Relaxed structures from a DFT study of these cases:
- an O vacancy with added N near the interface of amorphous HfO2 on amorphous InGa3Zn2O8
- an O vacancy near the interface of amorphous HfO2 on amorphous InGa3Zn2O8

They can include metastable forms and reference structures, such as a clean host or a free molecule. Learned potentials proposed many of the starting structures, and made any amorphous part.

A periodic cell (Ga30Hf40In10NO159Zn20, charge +4, net moment 1 μB), relaxed in r2SCAN:
260
Lattice="11 0 0 0 11 0 0 0 25.96" pbc="T T T"
Ga 0.895 4.794 0.258
O 0.657 1.288 0.394
Ga 1.869 9.302 0.576
O 4.577 5.691 0.692
O 0.689 7.911 0.745
O 4.347 10.969 0.661
O 3.537 8.434 0.903
Zn 4.804 1.871 1.024
O 10.295 5.783 0.958
In 9.745 2.425 1.11
O 7.704 9.934 1.325
Zn 7.3 0.833 1.737
O 1.882 5.484 1.716
O 7.245 5.87 1.686
Zn 7.14 7.956 1.811
In 9.802 9.836 1.862
O 1.039 10.312 1.931
Ga 1.428 1.285 2.138
Zn 5.785 4.574 2.112
Ga 4.554 9.769 2.114
O 3.187 2.013 2.189
O 6.252 2.617 2.152
Ga 0.543 6.763 2.287
O 9.138 7.796 2.316
O 0.618 3.037 2.367
O 9.337 0.858 2.489
Ga 8.937 5.57 2.547
In 3.497 6.777 2.471
O 8.9 3.696 2.567
Zn 2.711 3.831 2.726
O 5.277 8.073 2.858
O 5.804 0.059 3.016
O 1.731 7.862 3.165
O 4.302 4.944 3.384
O 3.366 10.162 3.469
O 10.622 5.781 3.569
Zn 4.081 1.003 3.721
Zn 7.572 2.841 3.66
Ga 1.526 9.668 3.736
Ga 0.24 4.069 3.887
O 1.193 0.762 4.046
O 10.322 9.669 4.035
O 8.188 6.078 4.272
In 10.105 0.831 4.518
In 9.089 7.965 4.486
Ga 6.779 10.674 4.512
O 1.97 4.271 4.576
Ga 5.474 7.91 4.716
O 7.131 8.905 4.703
O 3.496 6.944 4.897
O 8.042 1.022 4.957
O 10.293 2.987 5.037
O 6.632 3.581 5.124
Ga 3.519 5.095 5.178
O 3.731 1.958 5.29
Ga 7.228 5.224 5.541
O 1.652 9.387 5.609
O 5.908 6.466 5.728
O 5.927 0.264 6.038
In 1.924 1.261 6.001
Ga 2.786 8.087 6.132
Zn 5.091 2.921 6.18
O 4.6 8.745 6.368
O 9.746 7.949 6.467
O 10.829 0.396 6.575
Zn 10.997 9.402 6.627
Ga 7.495 1.169 6.79
Ga 10.502 3.433 6.798
O 4.119 4.563 6.867
Ga 4.751 10.435 7.144
O 1.122 2.708 7.295
O 10.546 5.179 7.32
O 7.924 5.27 7.288
O 3.05 0.086 7.436
Zn 5.699 7.298 7.407
O 6.349 2.384 7.611
O 9.147 2.367 7.598
Ga 9.141 6.656 7.612
O 2.054 7.522 7.734
O 8.336 10.84 7.852
Zn 0.961 5.96 8.227
Ga 9.972 0.681 8.277
O 7.395 7.72 8.305
In 7.761 3.66 8.644
O 0.36 9.947 8.676
O 5.751 10.481 8.691
Ga 4.266 4.747 8.777
O 4.603 6.705 8.902
Ga 7.45 9.512 8.885
Ga 2.184 10.42 8.918
Zn 1.88 2.698 8.966
Zn 5.478 1.595 9.205
O 3.841 2.97 9.213
O 10.194 6.954 9.207
Ga 2.878 7.485 9.451
O 2.419 5.593 9.594
O 3.448 9.26 9.627
O 6.1 4.67 9.727
Ga 10.706 8.724 9.941
O 1.931 0.855 10.002
O 9.95 1.181 10.149
O 7.226 2.098 10.103
O 8.972 9.385 10.126
In 6.356 6.76 10.2
O 8.906 4.219 10.436
O 1.296 7.952 10.632
O 6.441 8.953 10.563
O 1.296 3.282 10.722
Ga 9.56 5.952 10.69
Ga 4.865 10.018 10.678
O 4.849 0.848 10.869
Ga 8.347 1.122 11.146
Zn 0.53 0.459 11.245
In 3.277 2.112 11.251
Ga 1.938 4.992 11.347
O 8.17 6.934 11.276
Zn 6.929 3.587 11.359
O 0.051 5.431 11.629
In 10.414 3.263 11.719
Ga 8.002 8.864 11.678
O 3.571 4.129 11.812
O 5.085 6.772 11.888
O 0.012 9.682 11.981
O 7.97 10.741 12.271
O 4.496 9.558 12.428
Ga 1.002 8.117 12.522
Ga 4.783 5.184 12.635
O 10.713 1.461 12.817
O 7.889 2.217 12.755
O 2.028 6.41 12.836
O 2.501 0.993 12.856
O 6.301 4.241 13.067
Zn 5.61 8.189 13.162
O 1.076 3.71 13.382
O 9.431 4.477 13.418
O 7.498 8.468 13.404
O 10.507 7.389 13.549
Zn 3.242 10.326 13.544
Zn 10.193 10.563 13.468
Hf 0.203 5.476 13.853
Hf 7.338 0.575 14.119
O 1.97 8.723 14.07
Hf 1.353 1.932 14.187
Hf 7.881 3.737 14.341
O 4.087 5.274 14.363
Zn 8.911 7.843 14.49
Hf 3.07 7.032 14.656
O 5.646 1.882 14.859
O 8.906 10.594 14.908
O 4.886 7.878 14.954
O 0.467 0.1 15.07
O 6.095 10.391 15.236
O 8.336 2.012 15.292
O 2.989 2.538 15.312
Hf 4.789 3.675 15.334
O 1.585 5.82 15.368
O 3.089 10.641 15.475
O 6.587 4.582 15.797
O 10.332 5.327 15.868
O 0.429 2.469 16.05
N 9.168 4.667 16.027
Hf 9.889 1.055 16.192
O 7.969 7.617 16.178
Hf 1.427 9.612 16.17
Hf 4.712 0.513 16.282
Hf 6.163 8.672 16.38
O 2.598 7.739 16.603
O 10.852 8.1 16.576
Hf 2.155 2.84 17.217
O 4.285 3.677 17.213
Hf 0.851 6.441 17.154
O 8.881 4.483 17.299
O 4.775 9.695 17.521
O 10.157 10.45 17.475
Hf 6.971 5.697 17.585
O 5.471 7.135 17.594
O 6.07 1.143 17.673
O 3.483 1.405 17.837
Hf 9.112 8.522 17.77
O 7.418 9.617 17.9
O 9.499 1.893 17.987
O 1.806 4.654 17.968
O 2.046 10.012 17.958
Hf 3.66 8.057 18.423
O 1.049 1.828 18.651
O 8.272 6.826 18.662
Hf 5.309 2.727 18.82
O 10.779 5.703 18.805
Hf 10.318 3.573 18.925
O 6.292 4.49 18.871
O 1.664 7.461 18.95
Hf 10.203 0.429 19.281
Hf 2.748 0.359 19.436
Hf 6.599 10.997 19.361
O 10.163 8.395 19.491
O 3.784 6.295 19.633
O 7.027 2.009 19.884
O 8.862 4.384 19.949
O 4.727 0.89 20.015
Hf 1.761 5.596 19.972
O 3.458 9.371 20.028
O 8.52 10.732 20.13
O 0.85 10.748 20.265
O 4.333 3.437 20.437
O 0.745 3.895 20.404
Hf 9.454 6.359 20.369
O 9.945 2.066 20.52
Hf 0.882 8.721 20.602
O 6.259 9.739 20.983
O 2.459 1.621 21.121
O 0.391 6.719 21.238
Hf 7.752 3.226 21.325
Hf 4.638 5.301 21.308
O 8.176 7.606 21.316
Hf 0.637 2.223 21.619
O 6.622 4.876 21.747
O 2.611 5.514 21.794
Hf 4.447 9.022 21.898
Hf 8.206 9.544 21.861
O 5.327 7.15 21.984
O 10.373 9.394 21.954
Hf 4.288 1.993 22.066
O 2.335 8.365 22.078
O 9.079 5.402 22.269
O 6.291 2.156 22.509
O 4.258 10.939 22.518
O 4.261 3.963 22.936
Hf 7.28 6.573 22.885
O 8.75 2.735 23.008
O 0.511 0.876 23.249
O 0.533 3.432 23.166
Hf 1.669 6.72 23.151
O 7.305 8.598 23.487
O 8.771 10.674 23.509
Hf 10.758 10.1 23.812
Hf 9.672 4.358 23.928
O 3.223 1.683 24.031
O 0.364 8.145 23.971
O 4.339 8.886 24.009
Hf 7.15 2.143 24.437
O 5.876 5.912 24.413
O 3.173 6.339 24.391
O 0.358 5.736 24.524
O 6.12 0.236 24.644
O 8.63 6.366 24.569
Hf 3.966 10.826 24.581
Hf 1.316 2.157 24.709
Hf 4.187 4.436 24.869
O 1.955 10.234 24.957
O 8.067 3.857 25.124
Hf 7.553 9.916 25.168
O 5.454 2.941 25.403
Hf 10.232 7.305 25.432
Hf 4.72 7.42 25.364
O 10.711 3.45 25.542
O 2.372 3.789 25.52
O 9.67 9.351 25.549
Zn 7.265 5.465 25.795
O 8.242 1.193 25.889
O 6.404 8.298 25.933

A periodic cell (Ga30Hf40In10NO159Zn20, charge +3), relaxed in r2SCAN:
260
Lattice="11 0 0 0 11 0 0 0 25.96" pbc="T T T"
Ga 0.907 4.799 0.243
O 0.671 1.289 0.392
Ga 1.877 9.302 0.57
O 4.582 5.69 0.688
O 0.687 7.92 0.749
O 4.352 10.968 0.662
O 3.545 8.43 0.898
Zn 4.81 1.869 1.023
O 10.304 5.787 0.958
In 9.757 2.423 1.11
O 7.709 9.93 1.319
Zn 7.308 0.828 1.731
O 1.887 5.48 1.711
O 7.247 5.864 1.688
Zn 7.142 7.953 1.806
In 9.808 9.831 1.853
O 1.05 10.311 1.932
Ga 1.435 1.279 2.137
Zn 5.785 4.572 2.104
Ga 4.557 9.768 2.11
O 3.194 2.01 2.193
O 6.258 2.615 2.153
Ga 0.55 6.759 2.283
O 9.133 7.792 2.322
O 0.625 3.029 2.376
O 9.346 0.854 2.489
Ga 8.943 5.573 2.545
In 3.506 6.773 2.458
O 8.912 3.697 2.572
Zn 2.71 3.829 2.725
O 5.281 8.072 2.858
O 5.808 0.058 3.014
O 1.742 7.856 3.161
O 4.302 4.943 3.382
O 3.373 10.157 3.472
O 10.629 5.78 3.569
Zn 4.082 0.998 3.726
Zn 7.576 2.844 3.659
Ga 1.531 9.662 3.738
Ga 0.238 4.065 3.89
O 10.324 9.665 4.027
O 1.199 0.756 4.052
O 8.197 6.073 4.276
In 10.109 0.824 4.519
In 9.088 7.965 4.489
Ga 6.78 10.674 4.511
O 1.971 4.269 4.576
Ga 5.468 7.912 4.719
O 7.13 8.905 4.706
O 3.499 6.943 4.902
O 8.043 1.021 4.956
O 10.298 2.985 5.044
O 6.633 3.581 5.123
Ga 3.518 5.095 5.178
O 3.728 1.96 5.292
Ga 7.232 5.224 5.544
O 1.645 9.371 5.608
O 5.912 6.468 5.727
O 5.92 0.268 6.03
In 1.92 1.272 6.009
Ga 2.784 8.079 6.143
Zn 5.089 2.926 6.183
O 4.598 8.746 6.37
O 9.744 7.949 6.47
O 10.828 0.394 6.578
Zn 0.002 9.397 6.645
Ga 7.489 1.171 6.79
Ga 10.495 3.438 6.807
O 4.118 4.566 6.868
Ga 4.747 10.438 7.144
O 1.115 2.712 7.306
O 10.543 5.182 7.332
O 7.924 5.27 7.291
O 3.041 0.081 7.433
Zn 5.693 7.294 7.409
O 6.343 2.385 7.612
O 9.137 2.368 7.597
Ga 9.132 6.665 7.624
O 2.047 7.518 7.742
O 8.331 10.835 7.838
Ga 9.961 0.679 8.279
Zn 0.946 5.963 8.264
O 7.391 7.723 8.298
In 7.752 3.661 8.653
O 0.356 9.943 8.68
O 5.75 10.493 8.684
Ga 4.258 4.747 8.786
O 4.59 6.708 8.899
Ga 7.44 9.516 8.884
Ga 2.179 10.424 8.924
Zn 1.858 2.713 8.988
Zn 5.47 1.605 9.213
O 3.826 2.972 9.214
O 10.19 6.963 9.215
Ga 2.869 7.486 9.464
O 2.409 5.593 9.618
O 3.446 9.263 9.626
O 6.087 4.673 9.715
O 1.919 0.86 10.001
Ga 10.699 8.741 9.967
O 9.935 1.167 10.141
O 7.219 2.103 10.108
O 8.955 9.389 10.124
In 6.339 6.758 10.206
O 8.897 4.225 10.438
O 1.296 7.957 10.633
O 6.422 8.953 10.554
O 1.279 3.286 10.745
Ga 9.552 5.958 10.7
Ga 4.852 10.02 10.692
O 4.829 0.85 10.865
Zn 0.516 0.471 11.247
Ga 8.344 1.129 11.162
In 3.262 2.115 11.265
O 8.155 6.939 11.262
Zn 6.955 3.589 11.38
Ga 1.923 4.997 11.386
O 0.033 5.442 11.645
Ga 7.982 8.87 11.677
In 10.393 3.286 11.764
O 3.566 4.127 11.825
O 5.062 6.782 11.883
O 10.997 9.677 11.968
O 7.926 10.741 12.266
O 4.484 9.57 12.44
Ga 0.998 8.106 12.527
Ga 4.789 5.188 12.637
O 10.69 1.452 12.808
O 7.903 2.22 12.759
O 2.014 6.409 12.847
O 2.473 0.99 12.86
O 6.318 4.266 13.055
Zn 5.596 8.194 13.173
O 1.039 3.718 13.396
O 9.416 4.486 13.434
O 7.488 8.449 13.395
O 10.496 7.399 13.539
Zn 10.197 10.551 13.48
Zn 3.218 10.323 13.565
Hf 0.157 5.484 13.91
Hf 7.318 0.581 14.124
O 1.96 8.723 14.066
Hf 1.318 1.93 14.193
Hf 7.879 3.759 14.402
O 4.066 5.277 14.351
Zn 8.907 7.843 14.488
Hf 3.058 7.036 14.669
O 5.599 1.864 14.839
O 8.895 10.601 14.902
O 4.875 7.879 14.957
O 0.457 0.105 15.068
O 6.087 10.388 15.241
O 8.304 2.011 15.311
O 2.938 2.522 15.307
Hf 4.733 3.657 15.316
O 1.586 5.795 15.38
O 3.076 10.623 15.495
O 6.5 4.535 15.758
O 10.262 5.452 15.885
O 0.389 2.475 16.061
N 8.954 4.895 16.075
Hf 9.866 1.066 16.205
O 7.967 7.674 16.172
Hf 1.397 9.62 16.213
Hf 4.7 0.502 16.289
Hf 6.151 8.662 16.407
O 2.593 7.742 16.607
O 10.865 8.123 16.569
Hf 0.796 6.412 17.132
Hf 2.137 2.824 17.225
O 4.237 3.646 17.2
O 8.885 4.299 17.354
Hf 7.231 5.675 17.416
O 10.212 10.449 17.45
O 5.507 7.136 17.592
O 4.768 9.699 17.551
O 6.063 1.165 17.666
O 3.445 1.366 17.817
Hf 9.133 8.566 17.755
O 7.429 9.65 17.897
O 9.463 1.804 18.028
O 1.808 4.646 17.966
O 1.996 10.016 18.004
Hf 3.704 7.995 18.403
O 8.383 6.851 18.63
O 1.017 1.836 18.662
O 6.402 4.477 18.702
Hf 5.382 2.807 18.77
O 10.78 5.683 18.806
Hf 10.278 3.531 18.894
O 1.68 7.436 18.945
Hf 10.23 0.369 19.3
Hf 6.596 0.016 19.353
Hf 2.778 0.352 19.442
O 10.215 8.506 19.467
O 3.799 6.258 19.633
O 7.043 2.008 19.892
Hf 1.759 5.572 19.948
O 4.737 0.879 20.019
O 8.889 4.376 20.003
O 3.448 9.333 20.026
O 8.515 10.73 20.135
O 0.896 10.776 20.33
O 4.428 3.453 20.423
O 0.722 3.893 20.402
Hf 9.483 6.348 20.368
O 9.948 2.026 20.525
Hf 0.953 8.727 20.55
O 6.265 9.736 20.979
O 2.491 1.671 21.097
O 0.405 6.739 21.218
Hf 7.762 3.212 21.326
Hf 4.64 5.308 21.317
O 8.185 7.6 21.291
Hf 0.65 2.218 21.59
O 6.64 4.877 21.735
O 2.606 5.497 21.785
Hf 8.223 9.538 21.841
Hf 4.463 9.023 21.885
O 10.383 9.394 21.942
Hf 4.314 1.988 22.036
O 5.341 7.152 21.984
O 2.355 8.362 22.092
O 9.103 5.431 22.294
O 6.306 2.148 22.524
O 4.258 10.939 22.511
O 4.267 3.953 22.928
Hf 7.3 6.572 22.874
O 8.758 2.736 23.018
Hf 1.675 6.721 23.129
O 0.531 0.87 23.242
O 0.53 3.418 23.161
O 7.322 8.591 23.479
O 8.775 10.671 23.501
Hf 10.761 10.098 23.783
Hf 9.687 4.352 23.926
O 3.235 1.683 24.032
O 0.373 8.143 23.967
O 4.361 8.89 24.005
Hf 7.162 2.145 24.442
O 5.883 5.905 24.405
O 3.182 6.335 24.377
O 0.369 5.736 24.522
O 8.631 6.374 24.583
Hf 3.976 10.829 24.574
O 6.133 0.235 24.651
Hf 1.326 2.152 24.696
Hf 4.194 4.431 24.856
O 1.975 10.232 24.956
O 8.079 3.858 25.131
Hf 7.563 9.905 25.155
Hf 4.727 7.417 25.348
O 5.463 2.943 25.408
Hf 10.242 7.307 25.422
O 10.724 3.452 25.546
O 2.381 3.789 25.513
O 9.674 9.35 25.543
Zn 7.271 5.468 25.792
O 8.258 1.196 25.894
O 6.413 8.289 25.929

A periodic cell (Ga30Hf40In10NO159Zn20, charge +4, net moment 1 μB), relaxed in r2SCAN:
260
Lattice="11 0 0 0 11 0 0 0 25.96" pbc="T T T"
Ga 0.897 4.761 0.298
O 0.651 1.271 0.403
Ga 1.87 9.283 0.593
O 4.579 5.663 0.71
O 4.333 10.964 0.669
O 0.691 7.894 0.754
O 3.543 8.419 0.915
Zn 4.804 1.86 1.041
O 10.3 5.758 0.982
In 9.726 2.432 1.114
O 7.701 9.924 1.329
Zn 7.297 0.827 1.734
O 1.887 5.484 1.741
O 7.243 5.865 1.692
Zn 7.144 7.949 1.812
In 9.805 9.843 1.852
O 1.043 10.309 1.937
Ga 1.426 1.295 2.135
Zn 5.776 4.579 2.129
Ga 4.548 9.771 2.12
O 3.186 2.018 2.198
O 6.253 2.625 2.159
O 0.619 3.059 2.35
Ga 0.542 6.766 2.303
O 9.151 7.798 2.307
O 9.33 0.864 2.483
In 3.493 6.785 2.492
O 8.905 3.704 2.589
Ga 8.935 5.58 2.555
Zn 2.726 3.832 2.753
O 5.278 8.084 2.865
O 5.795 0.071 3.004
O 1.726 7.877 3.172
O 4.298 4.961 3.411
O 3.367 10.165 3.485
O 10.615 5.797 3.59
Zn 4.073 1.004 3.735
Zn 7.56 2.857 3.67
Ga 1.517 9.684 3.742
Ga 0.235 4.082 3.875
O 1.183 0.789 4.036
O 10.309 9.697 4.026
O 8.167 6.125 4.257
In 10.094 0.854 4.511
In 9.084 7.998 4.479
Ga 6.775 10.708 4.502
O 1.959 4.274 4.592
Ga 5.464 7.963 4.723
O 7.127 8.944 4.711
O 8.026 1.072 4.933
O 3.469 6.968 4.907
O 10.31 3.01 5.045
O 6.623 3.631 5.126
Ga 3.494 5.127 5.196
O 3.713 2.013 5.271
Ga 7.2 5.286 5.524
O 1.623 9.412 5.61
O 5.879 6.52 5.738
O 5.899 0.327 6.001
In 1.892 1.356 5.98
Ga 2.767 8.124 6.13
Zn 5.069 2.975 6.168
O 4.577 8.801 6.359
O 9.723 8.007 6.463
O 10.823 0.441 6.563
Zn 10.981 9.446 6.645
Ga 7.466 1.237 6.763
Ga 10.48 3.508 6.8
O 4.093 4.606 6.889
Ga 4.72 10.505 7.115
O 1.085 2.757 7.319
O 10.508 5.249 7.345
O 7.888 5.37 7.264
O 3.016 0.161 7.407
Zn 5.678 7.363 7.415
O 6.314 2.437 7.596
O 9.11 2.432 7.556
Ga 9.107 6.742 7.628
O 2.027 7.574 7.731
O 8.319 10.91 7.81
Ga 9.948 0.76 8.24
Zn 0.92 6.037 8.243
O 7.364 7.816 8.318
In 7.712 3.741 8.579
O 0.323 10.017 8.697
O 5.727 10.573 8.652
Ga 4.244 4.812 8.795
O 4.574 6.781 8.921
Ga 7.403 9.62 8.868
Ga 2.154 10.485 8.885
Zn 1.922 2.742 8.951
Zn 5.474 1.635 9.22
O 3.853 3.027 9.245
O 10.162 7.099 9.217
Ga 2.84 7.551 9.447
O 2.4 5.639 9.592
O 3.423 9.328 9.582
O 6.074 4.763 9.731
O 1.937 0.9 10.008
Ga 10.658 8.836 10.008
O 9.958 1.302 10.104
O 7.191 2.187 10.088
O 8.895 9.592 10.146
O 8.891 4.398 10.233
In 6.327 6.851 10.21
O 1.302 7.982 10.631
O 6.352 9.042 10.566
O 1.305 3.337 10.703
Ga 9.495 6.075 10.678
Ga 4.774 10.069 10.707
O 4.835 0.881 10.89
Ga 8.364 1.272 11.124
Zn 0.53 0.458 11.215
O 8.149 7.135 11.244
In 3.275 2.147 11.277
Zn 7.014 3.769 11.291
Ga 1.896 5.054 11.336
In 10.396 3.226 11.524
O 10.955 5.438 11.601
Ga 7.909 9.046 11.661
O 3.488 4.155 11.875
O 10.959 9.674 11.902
O 5.197 6.697 11.985
O 7.787 0.007 12.298
O 8.473 2.775 12.413
O 4.335 9.518 12.414
Ga 1.013 8.146 12.518
Ga 4.772 5.122 12.693
O 10.743 1.318 12.775
O 1.961 6.378 12.838
O 2.529 1.063 12.911
O 6.177 3.96 13.117
Zn 5.517 8.227 13.18
O 0.618 3.687 13.372
O 8.853 5.438 13.356
O 7.417 8.671 13.396
O 10.493 7.547 13.52
Zn 10.204 10.481 13.511
Zn 3.175 10.352 13.602
Hf 10.992 5.587 13.758
Zn 8.581 7.332 14.124
O 1.957 8.687 14.105
Hf 7.279 0.428 14.244
Hf 1.239 1.952 14.15
Hf 7.968 3.894 14.214
O 4.07 5.225 14.424
Hf 2.978 6.942 14.701
O 5.574 1.676 14.915
O 4.817 7.807 14.959
O 8.89 10.562 14.974
O 0.453 0.078 15.052
O 8.378 2.036 15.072
O 2.901 2.682 15.229
Hf 4.827 3.55 15.284
O 1.315 5.805 15.334
O 6.088 10.23 15.294
O 9.781 4.729 15.355
O 3.028 10.604 15.533
O 6.706 4.514 15.722
O 0.424 2.406 16.063
O 7.931 7.418 16.109
Hf 9.859 1.055 16.169
Hf 1.318 9.572 16.218
Hf 4.699 0.325 16.358
Hf 6.17 8.486 16.381
N 10.063 4.941 16.631
O 2.59 7.599 16.647
O 10.865 7.977 16.603
Hf 2.182 2.796 17.181
O 4.375 3.57 17.168
Hf 0.853 6.333 17.236
O 9.105 4.411 17.385
O 10.272 10.377 17.39
Hf 7.063 5.597 17.529
O 5.507 6.975 17.609
O 4.793 9.549 17.562
O 6.098 1.036 17.678
Hf 9.134 8.405 17.714
O 3.49 1.344 17.814
O 7.446 9.499 17.851
O 9.469 1.777 17.998
O 1.904 4.605 17.979
O 2.044 9.925 17.98
Hf 3.669 7.938 18.456
O 1.061 1.76 18.623
O 8.355 6.723 18.633
Hf 5.346 2.635 18.805
O 6.458 4.307 18.779
O 10.85 5.604 18.942
Hf 10.337 3.448 18.989
O 1.688 7.378 19.005
Hf 10.232 0.289 19.244
Hf 6.613 10.892 19.349
Hf 2.751 0.3 19.429
O 10.195 8.394 19.447
O 3.813 6.206 19.674
O 7.036 1.885 19.905
O 4.726 0.809 19.994
Hf 1.78 5.503 20.025
O 3.452 9.289 20.039
O 8.926 4.293 20.074
O 8.533 10.635 20.093
O 0.875 10.696 20.294
O 4.425 3.394 20.447
O 0.806 3.779 20.432
Hf 9.478 6.292 20.416
O 9.992 1.927 20.506
Hf 0.911 8.66 20.605
O 6.262 9.681 20.99
O 2.482 1.568 21.11
Hf 7.702 3.148 21.323
O 0.405 6.679 21.279
O 8.164 7.563 21.29
Hf 4.646 5.254 21.372
Hf 0.648 2.111 21.632
O 6.644 4.839 21.754
O 2.614 5.462 21.847
Hf 4.448 8.977 21.912
Hf 8.22 9.495 21.852
O 5.332 7.109 22.009
O 10.375 9.34 21.953
Hf 4.288 1.942 22.073
O 2.343 8.328 22.11
O 9.111 5.446 22.331
O 6.28 2.097 22.532
O 4.265 10.896 22.527
Hf 7.299 6.55 22.906
O 8.736 2.719 22.993
O 4.266 3.908 22.962
O 0.513 3.362 23.168
Hf 1.667 6.689 23.183
O 0.532 0.815 23.274
O 7.325 8.56 23.489
O 8.775 10.638 23.502
Hf 10.753 10.051 23.815
Hf 9.686 4.317 23.93
O 3.219 1.646 24.032
O 0.357 8.106 23.989
O 4.347 8.852 24.024
Hf 7.144 2.115 24.449
O 5.878 5.875 24.424
O 3.18 6.306 24.417
O 0.361 5.699 24.549
O 8.618 6.346 24.614
Hf 3.962 10.791 24.591
O 6.121 0.206 24.66
Hf 1.317 2.132 24.721
Hf 4.186 4.409 24.893
O 1.961 10.197 24.969
O 8.084 3.818 25.139
Hf 7.558 9.89 25.17
O 5.459 2.915 25.416
Hf 4.727 7.39 25.38
O 2.374 3.757 25.543
Hf 10.228 7.271 25.455
O 10.716 3.43 25.554
O 9.671 9.328 25.557
Zn 7.268 5.422 25.81
O 8.246 1.167 25.889
O 6.409 8.279 25.935
